Relaxed point defects in Ba3Mg2Cu2P4 (P-3m1)

Each is one defect in a periodic cell, named by the atoms that it adds and removes. Nearby atoms may have rearranged, and its site needn't be the most stable one. Unless it was free, the lattice is the bulk crystal's, which may come from another functional.

Ba in place of one P atom (Ba22Cu14Mg14P27, charge -1, atomic moments summing to 0.8 μB), relaxed in r2SCAN:
77
Lattice="8.5538 7.4078 0 -2.1385 11.1117 0 0 0 16.7567" pbc="T T T"
Mg 0.003 4.939 0.881
Mg 4.288 4.934 0.872
Mg 6.418 8.648 0.883
Mg 2.147 8.652 0.878
Mg 0.007 12.348 0.918
Mg 4.277 12.352 0.871
Mg 6.414 16.046 0.878
P 2.159 6.183 1.623
P 6.406 6.168 1.627
P 0 9.869 1.633
P 4.284 9.877 1.625
P 2.148 13.585 1.62
P 6.41 13.58 1.624
P 0.004 2.474 1.653
Ba 2.162 3.806 3.717
Ba 0.007 7.389 3.686
Ba 8.457 7.366 3.674
Ba 2.203 11.101 3.709
Ba 6.4 11.139 3.731
Ba 4.289 7.432 3.8
Ba 4.269 14.803 3.771
Cu -0.45 2.775 6.149
P 0.035 5.011 6.059
P 4.331 5.019 6.078
Cu 2.135 6.192 6.093
Cu 6.413 6.207 6.103
P 6.414 8.642 6.071
P 2.187 8.664 6.077
Cu 0.015 9.223 6.102
Cu 4.279 9.944 6.097
P 4.371 12.38 6.08
Cu 6.482 13.626 6.098
Cu 2.489 13.78 6.11
P 6.388 16.077 6.086
Ba -0.137 12.14 6.222
Ba 4.281 7.422 8.398
Ba 4.259 14.799 8.439
Ba 2.157 3.799 8.457
Ba 0.011 7.383 8.509
Ba 8.431 7.358 8.538
Ba 2.228 11.1 8.495
Ba 6.395 11.138 8.477
Cu 0.011 12.338 10.575
P -0.011 2.47 10.691
Cu 0.005 4.92 10.679
Cu 4.294 4.927 10.665
P 2.143 6.173 10.708
P 6.387 6.166 10.714
Cu 2.161 8.628 10.674
Cu 6.415 8.642 10.689
P -0.011 9.867 10.702
P 4.276 9.869 10.717
Cu 4.302 12.335 10.686
P 2.131 13.582 10.709
P 6.403 13.577 10.709
Cu 6.43 16.025 10.676
Ba 2.138 3.682 12.906
Ba 0.003 7.404 12.924
Ba 4.273 7.404 12.924
Ba -2.126 11.113 12.909
Ba 2.117 11.116 12.907
Ba 6.421 11.106 12.927
Ba 4.273 14.81 12.919
P 0.001 4.935 15.042
P 4.272 4.935 15.033
P 2.135 8.643 15.038
P 6.417 8.64 15.041
P 4.273 12.34 15.03
P 6.411 16.048 15.035
P -0.006 12.342 15.053
Mg 0.001 2.464 15.799
Mg 2.139 6.172 15.781
Mg 6.412 6.171 15.78
Mg -0.008 9.876 15.795
Mg 4.273 9.876 15.782
Mg 2.131 13.576 15.79
Mg 6.41 13.578 15.783

Ba in place of one P atom (Ba22Cu14Mg14P27, charge +2, atomic moments summing to 0.3 μB), loosely relaxed in r2SCAN:
77
Lattice="8.5538 7.4078 0 -2.1385 11.1117 0 0 0 16.7567" pbc="T T T"
Mg 1.996 11.17 0.238
Mg 6.371 8.847 0.849
Mg -0.17 4.872 0.868
Mg 4.324 4.988 0.938
Mg 6.369 16.094 0.943
Mg 2.076 8.373 0.978
Mg 4.437 12.428 0.993
Ba 1.457 1.676 1.459
P 4.11 9.91 1.6
P 2.076 5.946 1.702
P 6.449 6.348 1.69
P 0.075 9.817 1.654
P 2.254 13.556 1.667
P 6.456 13.647 1.722
Ba -0.023 7.381 3.886
Ba 4.246 7.439 3.872
Ba 2.138 11.116 3.94
Ba 6.391 11.116 3.9
Ba 4.27 14.852 3.873
Ba 2.202 3.803 4.098
Ba 6.33 18.426 4.072
Cu -0.058 2.508 6.05
P 2.108 8.666 6.129
P 6.359 8.662 6.126
Cu 4.221 9.901 6.137
P -0.026 12.36 6.069
P 4.262 12.381 6.121
Cu 6.364 13.613 6.142
P -0.038 4.974 6.161
P 4.271 4.985 6.179
Cu 6.326 6.216 6.176
Cu 2.082 6.25 6.173
Cu -0.027 9.878 6.152
Cu 2.14 13.599 6.161
P 6.387 16.052 6.162
Ba 2.073 3.721 8.408
Ba -0.05 7.435 8.424
Ba 4.225 7.457 8.434
Ba 8.508 7.463 8.408
Ba 2.094 11.146 8.402
Ba 6.384 11.133 8.4
Ba 4.241 14.844 8.425
P -0.055 9.92 10.649
P -0.059 2.507 10.675
Cu -0.037 4.959 10.659
Cu 4.235 4.958 10.653
P 2.073 6.205 10.656
P 6.351 6.209 10.664
Cu 2.087 8.677 10.652
Cu 6.378 8.667 10.661
P 4.204 9.919 10.656
Cu -0.028 12.372 10.654
Cu 4.229 12.371 10.652
P 2.08 13.613 10.661
P 6.357 13.623 10.664
Cu 6.379 16.069 10.653
Ba 6.325 11.167 12.848
Ba 2.083 3.746 12.883
Ba 4.189 7.446 12.871
Ba 8.499 7.433 12.869
Ba -0.059 7.461 12.881
Ba 2.067 11.149 12.908
Ba 4.207 14.855 12.89
P -0.099 5.016 14.995
P 6.35 8.658 14.952
P 4.226 5.048 15.061
P 6.286 16.057 15.054
P 2.044 8.725 15.155
P 4.123 12.333 15.158
P -0.05 12.373 15.174
Mg -0.185 2.576 15.57
Mg 4.278 9.826 15.739
Mg 2.051 6.133 15.818
Mg 6.368 6.256 15.818
Mg -0.208 9.828 15.78
Mg 6.334 13.633 15.813
Mg 2.075 13.778 15.793

Ba in place of one P atom (Ba22Cu14Mg14P27, charge +4, atomic moments summing to 0.2 μB), loosely relaxed in r2SCAN:
77
Lattice="8.5538 7.4078 0 -2.1385 11.1117 0 0 0 16.7567" pbc="T T T"
Mg 1.978 11.187 0.234
Mg 4.319 4.964 0.932
Mg -0.094 5.194 0.864
Mg 6.15 8.641 0.883
Mg 6.394 16.091 0.931
Mg 2.075 8.414 0.991
Mg 4.405 12.446 0.993
Ba 1.367 1.703 1.276
P 0.062 9.881 1.645
P 4.102 9.936 1.637
P 2.118 6.001 1.733
P 6.444 6.278 1.72
P 2.183 13.531 1.651
P 6.42 13.661 1.749
Ba -0.021 7.413 3.926
Ba 4.249 7.449 3.915
Ba 4.234 14.833 3.904
Ba 2.095 11.12 3.959
Ba 6.354 11.144 3.953
Ba 2.206 3.816 4.123
Ba 6.331 18.398 4.093
Cu -0.063 2.497 6.104
P -0.042 4.953 6.117
P 2.105 8.664 6.142
P 6.372 8.668 6.118
P -0.051 12.364 6.069
P 4.246 12.369 6.116
P 4.264 4.976 6.171
Cu 6.325 6.197 6.183
Cu 2.084 6.258 6.18
Cu -0.031 9.879 6.17
Cu 4.214 9.9 6.158
Cu 2.123 13.591 6.17
Cu 6.357 13.61 6.155
P 6.379 16.038 6.161
Ba 2.084 3.722 8.427
Ba -0.043 7.42 8.429
Ba 8.51 7.444 8.427
Ba 4.234 7.451 8.434
Ba 2.085 11.138 8.413
Ba 6.376 11.135 8.418
Ba 4.239 14.834 8.432
Cu 4.257 4.968 10.646
Cu 4.225 12.37 10.645
Cu 6.388 16.055 10.649
P -0.056 2.503 10.711
Cu -0.028 4.953 10.664
P 2.092 6.208 10.663
P 6.358 6.203 10.659
Cu 2.102 8.663 10.652
Cu 6.383 8.668 10.66
P -0.048 9.903 10.653
P 4.213 9.911 10.658
Cu -0.028 12.363 10.657
P 2.089 13.608 10.651
P 6.367 13.618 10.669
Ba 2.141 3.767 12.831
Ba 8.5 7.384 12.829
Ba 6.294 11.188 12.816
Ba -0.039 7.44 12.877
Ba 4.224 7.457 12.869
Ba 2.076 11.137 12.877
Ba 4.213 14.847 12.873
P 6.311 16.028 15.047
P -0.064 5.004 15.083
P 4.251 5.048 15.057
P 6.384 8.658 15.078
P -0.028 12.362 15.104
P 2.068 8.739 15.164
P 4.118 12.34 15.156
Mg -0.12 2.562 15.322
Mg 4.283 9.873 15.748
Mg 2.127 6.175 15.806
Mg 6.402 6.194 15.814
Mg -0.195 9.815 15.754
Mg 6.297 13.615 15.805
Mg 2.08 13.782 15.764

Ba in place of one Cu atom (Ba22Cu13Mg14P28, charge +1), loosely relaxed in r2SCAN:
77
Lattice="8.5538 7.4078 0 -2.1385 11.1117 0 0 0 16.7567" pbc="T T T"
Mg -0.008 4.93 0.917
Mg 4.278 4.933 0.897
Mg 2.141 8.644 0.89
Mg 6.428 8.634 0.919
Mg 4.283 12.346 0.892
Mg 0.004 12.36 0.922
Mg 6.416 16.056 0.895
P 2.122 6.163 1.644
P 0 9.898 1.649
P 0.001 2.467 1.709
P 6.415 6.167 1.665
P 4.293 9.872 1.652
P 2.148 13.583 1.664
P 6.411 13.585 1.658
Ba 2.164 3.715 3.806
Ba 4.198 7.359 3.755
Ba 0.006 7.48 3.751
Ba 2.174 11.073 3.771
Ba 6.403 11.129 3.793
Ba 4.278 14.815 3.809
Ba 6.414 18.487 3.81
P 0.027 5.248 5.972
P 6.137 8.485 5.984
P 0.243 12.206 6.001
P 4.28 4.898 6.089
Cu 6.342 6.122 6.067
Cu 2.164 6.241 6.07
P 2.137 8.644 6.132
Cu 0.023 9.801 6.088
Cu 4.21 9.902 6.087
P 4.32 12.347 6.082
Cu 2.201 13.574 6.078
Cu 6.406 13.631 6.063
P 6.402 16.066 6.088
Ba -0.037 2.494 6.861
Ba 4.283 14.819 8.338
Ba 0.029 7.392 8.365
Ba 4.265 7.429 8.361
Ba 2.107 11.096 8.365
Ba 2.426 3.877 8.521
Ba 6.426 18.178 8.514
Ba 6.099 11.289 8.591
P -0.009 2.473 10.367
Cu 0.025 4.913 10.588
Cu 6.447 8.633 10.585
Cu 0.007 12.336 10.584
Cu 4.363 4.961 10.723
P 2.14 6.193 10.705
P 6.411 6.168 10.701
Cu 2.152 8.634 10.698
P 0.013 9.856 10.695
P 4.243 9.862 10.706
Cu 4.207 12.389 10.742
P 2.143 13.584 10.686
P 6.416 13.597 10.71
Cu 6.441 15.968 10.728
Ba 0.013 0.026 12.932
Ba 2.127 3.693 12.935
Ba 6.437 11.097 12.937
Ba 0.023 7.39 12.955
Ba 4.29 7.424 12.953
Ba 2.11 11.113 12.959
Ba 4.278 14.82 12.976
P -0.005 4.922 15.047
P 4.268 4.936 15.038
P 2.138 8.643 15.05
P 6.427 8.642 15.05
P 4.282 12.338 15.034
P 6.419 16.058 15.038
P -0.009 12.358 15.051
Mg -0.004 2.466 15.83
Mg 2.127 6.168 15.806
Mg 6.411 6.174 15.811
Mg -0.003 9.888 15.809
Mg 4.283 9.87 15.807
Mg 2.136 13.579 15.81
Mg 6.416 13.581 15.807

Mg in place of one P atom (Ba21Cu14Mg15P27, charge +1, atomic moments summing to 0.7 μB), relaxed in r2SCAN:
77
Lattice="8.5538 7.4078 0 -2.1385 11.1117 0 0 0 16.7567" pbc="T T T"
Mg -0.002 4.933 0.894
Mg 4.278 4.933 0.899
Mg 2.138 8.641 0.897
Mg 6.419 8.643 0.896
Mg 0.002 12.347 0.93
Mg 4.279 12.346 0.897
Mg 6.418 16.05 0.896
P -0.005 2.473 1.677
P 2.139 6.174 1.664
P 6.406 6.172 1.664
P -0.001 9.875 1.685
P 4.283 9.868 1.664
P 2.145 13.581 1.686
P 6.413 13.579 1.665
Ba -0.001 7.379 3.742
Ba 8.475 7.38 3.742
Ba 2.213 11.069 3.738
Ba 2.131 3.762 3.751
Ba 4.271 7.405 3.791
Ba 6.4 11.12 3.772
Ba 4.298 14.826 3.758
Cu -0.248 2.606 6.109
P -0.009 4.987 6.106
P 4.267 4.952 6.109
Cu 2.118 6.146 6.107
Cu 6.392 6.176 6.106
P 2.13 8.625 6.107
P 6.35 8.636 6.103
Cu -0.008 9.527 6.11
Cu 4.259 9.872 6.106
Mg -0.033 12.351 6.15
P 4.315 12.377 6.108
Cu 6.469 13.627 6.107
Cu 2.415 13.726 6.108
P 6.392 16.073 6.106
Ba 4.272 7.405 8.427
Ba 6.41 11.12 8.441
Ba 2.134 3.775 8.476
Ba 0.003 7.382 8.476
Ba 8.468 7.377 8.479
Ba 2.23 11.069 8.481
Ba 4.302 14.831 8.458
Cu 0.021 12.325 10.623
P -0.011 2.473 10.675
Cu 0.002 4.917 10.701
Cu 4.307 4.923 10.69
P 2.139 6.177 10.685
P 6.402 6.175 10.689
Cu 2.159 8.618 10.696
Cu 6.424 8.645 10.698
P 0.002 9.873 10.66
P 4.285 9.867 10.686
Cu 4.311 12.338 10.695
P 2.145 13.582 10.659
P 6.41 13.577 10.68
Cu 6.445 16.031 10.698
Ba 2.144 3.691 12.929
Ba 0.004 7.407 12.947
Ba 4.279 7.405 12.948
Ba -2.125 11.118 12.932
Ba 2.135 11.116 12.931
Ba 4.282 14.816 12.946
Ba 6.418 11.11 12.95
P 0.001 4.934 15.051
P 4.275 4.931 15.055
P 2.135 8.642 15.054
P 6.418 8.639 15.053
P 0.001 12.345 15.067
P 4.273 12.343 15.055
P 6.417 16.052 15.055
Mg 0.002 2.465 15.813
Mg 2.136 6.169 15.801
Mg 6.411 6.171 15.802
Mg -0.002 9.882 15.815
Mg 4.273 9.873 15.802
Mg 2.133 13.575 15.817
Mg 6.412 13.58 15.803

Mg in place of one P atom (Ba21Cu14Mg15P27, charge +3), loosely relaxed in r2SCAN:
77
Lattice="8.5538 7.4078 0 -2.1385 11.1117 0 0 0 16.7567" pbc="T T T"
Mg -0.002 4.935 0.878
Mg 4.284 4.933 0.883
Mg 2.137 8.641 0.882
Mg 6.418 8.643 0.879
Mg 0.002 12.347 0.914
Mg 4.279 12.354 0.869
Mg 6.423 16.045 0.878
P 0 2.469 1.698
P 2.145 6.175 1.661
P 6.411 6.173 1.663
P -0.001 9.879 1.695
P 4.279 9.874 1.664
P 2.142 13.577 1.692
P 6.414 13.578 1.656
Ba 2.146 3.799 3.694
Ba 0 7.384 3.716
Ba 8.465 7.352 3.692
Ba 2.198 11.061 3.693
Ba 6.397 11.137 3.709
Ba 4.295 14.828 3.724
Ba 4.26 7.393 3.773
Cu -0.364 2.67 6.105
P 0.022 4.959 6.104
P 4.257 4.952 6.107
Cu 2.129 6.132 6.108
Cu 6.407 6.152 6.105
P 2.134 8.635 6.107
P 6.404 8.585 6.104
Cu -0.003 9.505 6.107
Cu 4.269 9.894 6.106
Mg -0.004 12.321 6.125
P 4.291 12.36 6.103
Cu 6.464 13.591 6.107
Cu 2.455 13.759 6.107
P 6.411 16.054 6.104
Ba 4.266 7.405 8.445
Ba 2.144 3.805 8.529
Ba 8.45 7.348 8.527
Ba -0.001 7.382 8.501
Ba 2.216 11.067 8.537
Ba 6.391 11.138 8.508
Ba 4.301 14.828 8.496
P 0.001 2.47 10.63
P -0.003 9.881 10.642
Cu 0.011 12.333 10.634
P 2.138 13.577 10.639
Cu -0.001 4.927 10.715
Cu 4.308 4.928 10.706
P 2.147 6.184 10.691
P 6.393 6.178 10.688
Cu 2.157 8.618 10.71
Cu 6.42 8.643 10.705
P 4.279 9.866 10.683
Cu 4.303 12.346 10.715
P 6.417 13.584 10.699
Cu 6.448 16.026 10.718
Ba 2.151 3.688 12.953
Ba 0.007 7.416 12.969
Ba 4.283 7.403 12.974
Ba -2.121 11.122 12.954
Ba 2.125 11.125 12.957
Ba 6.427 11.109 12.967
Ba 4.274 14.815 12.966
P 4.273 12.343 15.045
P 0.005 4.934 15.051
P 4.276 4.931 15.058
P 2.134 8.645 15.058
P 6.421 8.642 15.055
P -0.003 12.347 15.071
P 6.418 16.054 15.052
Mg 0.003 2.466 15.809
Mg 2.139 6.17 15.793
Mg 6.414 6.173 15.792
Mg -0.004 9.885 15.81
Mg 4.273 9.876 15.791
Mg 2.131 13.575 15.806
Mg 6.414 13.58 15.789

Mg in place of one P atom (Ba21Cu14Mg15P27, charge -1), relaxed in r2SCAN:
77
Lattice="8.5538 7.4078 0 -2.1385 11.1117 0 0 0 16.7567" pbc="T T T"
Mg -0.005 4.931 0.899
Mg 4.275 4.93 0.911
Mg 2.135 8.636 0.904
Mg 6.422 8.647 0.894
Mg 0.003 12.348 0.944
Mg 4.281 12.345 0.904
Mg 6.42 16.059 0.901
P 6.411 6.179 1.647
P 4.284 9.867 1.647
P -0.006 2.474 1.66
P 2.131 6.164 1.657
P 0 9.879 1.678
P 2.148 13.579 1.684
P 6.411 13.584 1.651
Ba 2.13 3.743 3.82
Ba 0.006 7.389 3.75
Ba 4.275 7.402 3.796
Ba 8.475 7.405 3.797
Ba 2.241 11.068 3.784
Ba 6.417 11.124 3.814
Ba 4.305 14.855 3.778
Cu -0.17 2.568 6.104
P -0.042 5.027 6.088
P 4.271 4.96 6.09
Cu 2.104 6.171 6.094
Cu 6.37 6.208 6.096
P 2.121 8.627 6.086
P 6.291 8.691 6.076
Cu -0.011 9.548 6.107
Cu 4.238 9.862 6.098
P 4.331 12.408 6.095
Cu 2.387 13.706 6.1
Cu 6.467 13.677 6.098
P 6.378 16.091 6.083
Mg -0.053 12.344 6.18
Ba 2.137 3.762 8.412
Ba 4.277 7.402 8.406
Ba 8.45 7.388 8.418
Ba 2.276 11.061 8.429
Ba 6.437 11.122 8.383
Ba 4.306 14.86 8.419
Ba 0.004 7.392 8.454
Cu 0.027 12.306 10.555
P 2.152 13.575 10.649
P -0.019 2.47 10.687
Cu 0.001 4.91 10.674
Cu 4.305 4.917 10.658
P 2.132 6.167 10.679
P 6.399 6.173 10.7
Cu 2.153 8.611 10.674
Cu 6.425 8.651 10.688
P 0.005 9.867 10.661
P 4.286 9.863 10.693
Cu 4.318 12.344 10.662
P 6.401 13.572 10.678
Cu 6.442 16.037 10.678
Ba 2.145 3.678 12.89
Ba -0.001 7.397 12.924
Ba 4.274 7.396 12.926
Ba -2.12 11.119 12.903
Ba 2.134 11.114 12.895
Ba 6.409 11.112 12.933
Ba 4.279 14.819 12.927
P 0 4.929 15.046
P 2.13 8.634 15.049
P 6.416 8.637 15.043
P 4.273 4.925 15.054
P 0.003 12.341 15.065
P 4.27 12.342 15.051
P 6.418 16.051 15.052
Mg 0.003 2.462 15.809
Mg 2.134 6.162 15.802
Mg 6.409 6.169 15.797
Mg 0 9.88 15.816
Mg 4.268 9.869 15.796
Mg 2.132 13.572 15.818
Mg 6.411 13.58 15.801

Mg in place of one P atom (Ba21Cu14Mg15P27, charge +2, atomic moments summing to 0.3 μB), relaxed in r2SCAN:
77
Lattice="8.5538 7.4078 0 -2.1385 11.1117 0 0 0 16.7567" pbc="T T T"
Mg 0.002 4.936 0.882
Mg 4.282 4.935 0.884
Mg 2.137 8.641 0.884
Mg 6.418 8.642 0.884
Mg 0.002 12.347 0.918
Mg 4.277 12.349 0.88
Mg 6.42 16.049 0.882
P -0.007 2.473 1.679
P 2.146 6.179 1.658
P 6.406 6.172 1.659
P -0.001 9.872 1.68
P 4.279 9.869 1.658
P 2.146 13.583 1.68
P 6.415 13.58 1.658
Ba 2.136 3.777 3.701
Ba 0 7.38 3.72
Ba 8.474 7.366 3.701
Ba 2.202 11.072 3.701
Ba 6.381 11.129 3.709
Ba 4.3 14.828 3.725
Ba 4.268 7.407 3.769
Cu -0.365 2.674 6.108
P 0.02 4.966 6.108
P 4.261 4.955 6.109
Cu 2.13 6.13 6.107
Cu 6.406 6.158 6.105
P 2.138 8.626 6.108
P 6.396 8.589 6.107
Cu -0.002 9.504 6.11
Cu 4.271 9.889 6.105
Mg -0.01 12.325 6.141
P 4.301 12.362 6.105
Cu 6.464 13.595 6.107
Cu 2.459 13.762 6.11
P 6.41 16.052 6.107
Ba 4.269 7.409 8.448
Ba 2.139 3.789 8.525
Ba 0.005 7.381 8.496
Ba 8.462 7.36 8.522
Ba 2.211 11.074 8.516
Ba 6.381 11.132 8.503
Ba 4.305 14.833 8.491
Cu 0.017 12.325 10.641
P -0.012 2.473 10.664
Cu -0.002 4.924 10.712
Cu 4.311 4.929 10.708
P 2.145 6.182 10.692
P 6.398 6.174 10.696
Cu 2.159 8.618 10.708
Cu 6.418 8.642 10.707
P 0.002 9.871 10.665
P 4.277 9.867 10.69
Cu 4.301 12.346 10.711
P 2.145 13.583 10.662
P 6.415 13.581 10.686
Cu 6.451 16.028 10.712
Ba 2.145 3.691 12.941
Ba -2.125 11.119 12.943
Ba 2.131 11.118 12.945
Ba 0.009 7.409 12.958
Ba 4.281 7.407 12.961
Ba 6.419 11.109 12.959
Ba 4.282 14.816 12.958
P 0.003 4.934 15.05
P 4.275 4.932 15.051
P 2.135 8.643 15.052
P 6.418 8.64 15.053
P -0.001 12.345 15.066
P 4.274 12.344 15.05
P 6.417 16.052 15.051
Mg 0.002 2.466 15.809
Mg 2.138 6.171 15.794
Mg 6.413 6.172 15.795
Mg -0.003 9.882 15.809
Mg 4.272 9.875 15.794
Mg 2.131 13.577 15.809
Mg 6.414 13.58 15.795

Mg in place of one Cu atom (Ba21Cu13Mg15P28, charge +1), loosely relaxed in r2SCAN:
77
Lattice="8.5538 7.4078 0 -2.1385 11.1117 0 0 0 16.7567" pbc="T T T"
Mg 0.002 4.941 0.929
Mg 4.286 4.938 0.901
Mg 2.14 8.641 0.909
Mg 6.415 8.64 0.927
Mg 0.007 12.345 0.927
Mg 4.277 12.348 0.898
Mg 6.418 16.044 0.901
P 0.001 2.469 1.736
P 2.145 6.178 1.675
P 6.412 6.165 1.676
P 0.002 9.872 1.677
P 4.269 9.878 1.679
P 2.151 13.579 1.676
P 6.41 13.588 1.678
Ba 2.21 3.751 3.752
Ba 0.01 7.412 3.812
Ba 4.261 7.403 3.815
Ba 2.118 11.097 3.816
Ba 6.343 11.153 3.754
Ba 4.27 14.818 3.83
Ba 6.417 18.428 3.751
Mg -0.007 2.474 6.108
P 4.283 4.935 6.105
P -0.007 4.997 6.108
Cu 2.138 6.194 6.105
Cu 6.399 6.18 6.105
P 2.137 8.639 6.108
P 6.369 8.616 6.106
Cu -0.022 9.864 6.108
Cu 4.236 9.9 6.106
P 0.043 12.324 6.107
P 4.273 12.342 6.104
Cu 2.132 13.601 6.107
Cu 6.389 13.603 6.105
P 6.418 16.05 6.105
Ba 0.008 7.416 8.396
Ba 4.271 7.402 8.396
Ba 2.132 11.107 8.396
Ba 4.276 14.819 8.383
Ba 2.227 3.755 8.463
Ba 6.329 11.161 8.46
Ba 6.416 18.416 8.463
P -0.001 2.47 10.576
Cu 0.017 4.925 10.651
Cu 4.316 4.929 10.68
P 2.14 6.181 10.669
P 6.408 6.17 10.667
Cu 2.159 8.631 10.667
Cu 6.436 8.633 10.651
P 0.005 9.87 10.667
P 4.268 9.876 10.667
Cu 0.02 12.325 10.651
Cu 4.281 12.341 10.678
P 2.143 13.577 10.664
P 6.415 13.585 10.665
Cu 6.439 16.015 10.68
Ba 2.149 3.703 12.931
Ba 0.014 7.405 12.939
Ba 4.281 7.404 12.937
Ba -2.13 11.11 12.931
Ba 2.132 11.112 12.94
Ba 6.427 11.114 12.933
Ba 4.279 14.82 12.941
P 4.277 4.938 15.05
P 4.277 12.342 15.047
P 0.002 4.929 15.069
P 2.14 8.64 15.057
P 6.423 8.644 15.067
P -0.008 12.348 15.068
P 6.419 16.048 15.051
Mg -0.002 2.468 15.833
Mg 2.137 6.171 15.81
Mg 6.416 6.173 15.809
Mg -0.002 9.876 15.812
Mg 4.276 9.875 15.813
Mg 2.134 13.581 15.807
Mg 6.415 13.576 15.809

Cu in place of one P atom (Ba21Cu15Mg14P27, charge +1, atomic moments summing to 0.4 μB), loosely relaxed in r2SCAN:
77
Lattice="8.5538 7.4078 0 -2.1385 11.1117 0 0 0 16.7567" pbc="T T T"
Mg 0.001 4.932 0.908
Mg 4.283 4.937 0.92
Mg 2.138 8.639 0.915
Mg 6.418 8.647 0.912
Mg 0.002 12.349 0.918
Mg 4.275 12.348 0.906
Mg 6.421 16.056 0.91
P 0 2.469 1.69
P 2.139 6.161 1.686
P 6.422 6.185 1.691
P 0 9.884 1.693
P 4.272 9.879 1.686
P 2.139 13.58 1.69
P 6.412 13.581 1.669
Ba 2.137 3.697 3.832
Ba 0 7.383 3.765
Ba 4.263 7.395 3.809
Ba 8.545 7.411 3.825
Ba 2.148 11.105 3.81
Ba 6.397 11.128 3.796
Ba 4.291 14.831 3.782
Cu -0.174 2.557 6.104
P 4.267 4.945 6.104
P -0.014 4.977 6.1
Cu 2.112 6.151 6.105
Cu 6.392 6.179 6.103
P 2.129 8.633 6.102
P 6.356 8.642 6.099
Cu 0 9.609 6.103
Cu 4.251 9.88 6.104
Cu -0.047 12.375 6.107
P 4.302 12.372 6.101
Cu 6.457 13.621 6.104
Cu 2.346 13.683 6.103
P 6.401 16.079 6.1
Ba 2.137 3.693 8.37
Ba 0.004 7.379 8.44
Ba 4.269 7.405 8.4
Ba 8.544 7.417 8.378
Ba 2.151 11.113 8.4
Ba 6.404 11.125 8.412
Ba 4.297 14.828 8.424
P 0 2.47 10.637
Cu 4.294 4.923 10.65
P 2.141 6.165 10.645
P 6.418 6.189 10.639
Cu 2.157 8.633 10.65
Cu 6.441 8.637 10.646
P -0.003 9.882 10.633
P 4.272 9.879 10.639
Cu 0.015 12.33 10.639
P 2.133 13.581 10.632
Cu 0.028 4.907 10.653
Cu 4.292 12.338 10.652
P 6.412 13.577 10.661
Cu 6.445 16.043 10.65
Ba 2.154 3.697 12.913
Ba 0.006 7.409 12.915
Ba 4.279 7.406 12.913
Ba -2.129 11.117 12.913
Ba 2.136 11.122 12.915
Ba 6.416 11.114 12.915
Ba 4.274 14.818 12.914
P 4.273 12.346 15.049
P 0.002 4.936 15.051
P 4.278 4.939 15.06
P 2.136 8.641 15.058
P 6.413 8.642 15.053
P -0.002 12.347 15.056
P 6.415 16.053 15.053
Mg -0.003 2.467 15.813
Mg 2.137 6.169 15.814
Mg 6.413 6.177 15.815
Mg -0.003 9.882 15.816
Mg 4.272 9.877 15.811
Mg 2.133 13.582 15.813
Mg 6.412 13.582 15.807

Cu in place of one P atom (Ba21Cu15Mg14P27, charge -1, atomic moments summing to 0.3 μB), loosely relaxed in r2SCAN:
77
Lattice="8.5538 7.4078 0 -2.1385 11.1117 0 0 0 16.7567" pbc="T T T"
Mg 0.002 4.925 0.925
Mg 4.279 4.931 0.944
Mg 2.138 8.635 0.933
Mg 6.422 8.645 0.93
Mg 0.004 12.347 0.947
Mg 4.276 12.343 0.928
Mg 6.422 16.062 0.93
P 0 2.468 1.689
P 2.133 6.155 1.692
P 6.425 6.183 1.692
P 0.003 9.881 1.701
P 4.274 9.875 1.688
P 2.143 13.576 1.702
P 6.413 13.581 1.676
Ba 0.007 7.389 3.794
Ba 4.276 7.385 3.828
Ba 6.42 11.111 3.849
Ba 4.289 14.846 3.819
Ba 0.015 0.035 3.904
Ba 2.133 3.656 3.921
Ba 2.155 11.107 3.872
Cu -0.113 2.526 6.11
P 4.268 4.938 6.102
P -0.04 5.021 6.096
Cu 2.105 6.169 6.109
Cu 6.376 6.196 6.107
P 2.131 8.623 6.099
P 6.301 8.665 6.091
Cu 0.006 9.642 6.108
Cu 4.233 9.859 6.108
Cu -0.106 12.4 6.127
P 4.317 12.382 6.102
Cu 2.317 13.649 6.106
Cu 6.451 13.666 6.108
P 6.393 16.088 6.1
Ba 0.01 0.029 8.33
Ba 2.143 3.646 8.322
Ba 0.01 7.39 8.435
Ba 4.281 7.391 8.397
Ba 2.169 11.115 8.365
Ba 6.44 11.103 8.375
Ba 4.294 14.85 8.405
Cu 4.293 4.915 10.65
Cu 0.025 12.313 10.611
Cu 4.302 12.336 10.649
P -0.007 2.467 10.676
Cu 0.029 4.897 10.653
P 2.137 6.158 10.663
P 6.417 6.184 10.671
Cu 2.157 8.626 10.653
Cu 6.442 8.638 10.653
P 0.001 9.874 10.661
P 4.276 9.871 10.664
P 2.142 13.578 10.655
P 6.405 13.568 10.667
Cu 6.441 16.046 10.653
Ba 2.158 3.679 12.901
Ba -0.001 7.399 12.912
Ba 4.279 7.397 12.912
Ba -2.124 11.116 12.906
Ba 2.136 11.126 12.904
Ba 6.41 11.11 12.916
Ba 4.271 14.813 12.915
P 0 4.929 15.058
P 4.276 4.931 15.073
P 2.134 8.634 15.065
P 6.414 8.638 15.061
P 0 12.341 15.072
P 4.274 12.342 15.063
P 6.417 16.052 15.064
Mg -0.001 2.462 15.827
Mg 2.134 6.162 15.827
Mg 6.41 6.172 15.827
Mg 0 9.878 15.832
Mg 4.271 9.871 15.822
Mg 2.134 13.575 15.83
Mg 6.412 13.58 15.818
